Relaxed crystal structures

BiNiO(AsO4) (P-1), relaxed in HSE06:
{"group": "P-1", "cell": {"a": 5.262, "b": 6.746, "c": 6.868, "alpha": 111.45, "beta": 106.7, "gamma": 96.14}, "sites": [["Bi", "2i", 0.1014, 0.2655, 0.0402], ["Ni", "2i", 0.3336, 0.867, 0.7388], ["As", "2i", 0.3405, 0.3118, 0.6094], ["O", "2i", 0.0828, 0.2721, 0.3751], ["O", "2i", 0.2359, 0.1554, 0.729], ["O", "2i", 0.2674, -0.0017, 0.0454], ["O", "2i", 0.3733, 0.7396, 0.4351], ["O", "2i", 0.4171, 0.5809, 0.7919]]}

Ni6Al2O9 (P-31m), relaxed in HSE06:
{"group": "P-31m", "cell": {"a": 5.025, "c": 7.12}, "sites": [["Al", "2c", "1/3", "2/3", 0], ["Ni", "6k", 0.6769, 0, 0.3276], ["O", "6k", 0.3702, 0, 0.154], ["O", "1b", 0, 0, 0.5], ["O", "2d", "1/3", "2/3", 0.5]]}

Ni6Cr2O9 (P-31m), relaxed in HSE06:
{"group": "P-31m", "cell": {"a": 5.09, "c": 7.168}, "sites": [["Cr", "2c", "1/3", "2/3", 0], ["Ni", "6k", 0.6745, 0, 0.3305], ["O", "6k", 0.362, 0, 0.1633], ["O", "1b", 0, 0, 0.5], ["O", "2d", "1/3", "2/3", 0.5]]}

Ni6Sc2O9 (P-31m), relaxed in HSE06:
{"group": "P-31m", "cell": {"a": 5.214, "c": 7.22}, "sites": [["Sc", "2c", "1/3", "2/3", 0], ["Ni", "6k", 0.6734, 0, 0.335], ["O", "6k", 0.3557, 0, 0.174], ["O", "1b", 0, 0, 0.5], ["O", "2d", "1/3", "2/3", 0.5]]}

Ni6Co2O9 (P-31m), relaxed in HSE06:
{"group": "P-31m", "cell": {"a": 5.037, "c": 7.083}, "sites": [["Co", "2c", "1/3", "2/3", 0], ["Ni", "6k", 0.676, 0, 0.3272], ["O", "6k", 0.3691, 0, 0.1562], ["O", "1b", 0, 0, 0.5], ["O", "2d", "1/3", "2/3", 0.5]]}

Ni6Al2O9 (R-3), relaxed in HSE06:
{"group": "R-3", "cell": {"a": 5.028, "c": 21.335}, "sites": [["Al", "6c", 0, 0, 0.3332], ["Ni", "18f", 0.6785, -0.0023, 0.1092], ["O", "18f", 0.3712, -0.0001, 0.0514], ["O", "6c", 0, 0, 0.1674], ["O", "3b", 0, 0, 0.5]]}

Ni6Fe2O9 (R-3), relaxed in HSE06:
{"group": "R-3", "cell": {"a": 5.123, "c": 21.52}, "sites": [["Fe", "6c", 0, 0, 0.3332], ["Ni", "18f", 0.6757, -0.0019, 0.1104], ["O", "18f", 0.3612, 0.0002, 0.0555], ["O", "6c", 0, 0, 0.1664], ["O", "3b", 0, 0, 0.5]]}

Ni6V2O9 (R-3), relaxed in r2SCAN+U:
{"group": "R-3", "cell": {"a": 5.126, "c": 21.598}, "sites": [["V", "6c", 0, 0, 0.3333], ["Ni", "18f", 0.6758, -0.0016, 0.1105], ["O", "18f", 0.3574, 0.0002, 0.0557], ["O", "6c", 0, 0, 0.1669], ["O", "3b", 0, 0, 0.5]]}

Ni6V2O9 (R-3), relaxed in HSE06:
{"group": "R-3", "cell": {"a": 5.12, "c": 21.549}, "sites": [["V", "6c", 0, 0, 0.3333], ["Ni", "18f", 0.676, -0.0017, 0.1106], ["O", "18f", 0.3606, 0.0001, 0.0555], ["O", "6c", 0, 0, 0.1668], ["O", "3b", 0, 0, 0.5]]}

Ni6V2O9 (P-31m), relaxed in PBE0:
{"group": "P-31m", "cell": {"a": 5.117, "c": 7.186}, "sites": [["V", "2c", "1/3", "2/3", 0], ["Ni", "6k", 0.6747, 0, 0.3318], ["O", "6k", 0.3596, 0, 0.1664], ["O", "1b", 0, 0, 0.5], ["O", "2d", "1/3", "2/3", 0.5]]}

Ni6V2O9 (P-31c), relaxed in PBE0:
{"group": "P-31c", "cell": {"a": 5.119, "c": 14.349}, "sites": [["V", "2a", 0, 0, 0.25], ["V", "2c", "1/3", "2/3", 0.25], ["Ni", "12i", 0.3425, 0.3317, 0.4157], ["O", "12i", 0.0256, 0.3335, 0.3332], ["O", "2b", 0, 0, 0], ["O", "4f", "1/3", "2/3", 0.0001]]}

Ni6V2O9 (P-31c), relaxed in HSE06:
{"group": "P-31c", "cell": {"a": 5.12, "c": 14.35}, "sites": [["V", "2a", 0, 0, 0.25], ["V", "2c", "1/3", "2/3", 0.25], ["Ni", "12i", 0.3424, 0.3317, 0.4157], ["O", "12i", 0.0256, 0.3335, 0.3332], ["O", "2b", 0, 0, 0], ["O", "4f", "1/3", "2/3", 0.0001]]}

Ni6V2O9 (P-1), relaxed in HSE06:
{"group": "P-1", "cell": {"a": 5.105, "b": 5.098, "c": 6.626, "alpha": 74.49, "beta": 81.59, "gamma": 80.79}, "sites": [["V", "2i", 0.4493, 0.208, 0.1131], ["Ni", "2i", 0.1057, 0.5514, 0.783], ["Ni", "2i", 0.2156, 0.1097, 0.5661], ["Ni", "2i", 0.3259, 0.6696, 0.3341], ["O", "2i", 0.1266, 0.0684, 0.2901], ["O", "2i", 0.2471, 0.5849, 0.0534], ["O", "2i", 0.3496, 0.1645, 0.8311], ["O", "2i", 0.4411, 0.7202, 0.615], ["O", "1g", 0, 0.5, 0.5]]}

Ni6V2O9 (C2/m), relaxed in HSE06:
{"group": "C2/m", "cell": {"a": 9.834, "b": 2.949, "c": 12.414, "beta": 114.37}, "sites": [["V", "4i", 0.3474, 0, 0.1083], ["Ni", "4i", 0.6692, 0, 0.2166], ["Ni", "4i", 0.0049, 0, 0.3353], ["Ni", "4i", 0.3336, 0, 0.4435], ["O", "4i", 0.7019, 0, 0.0662], ["O", "4i", 1.0036, 0, 0.1712], ["O", "4i", 0.3375, 0, 0.2761], ["O", "4i", 0.6699, 0, 0.3885], ["O", "2c", 0, 0, 0.5]]}
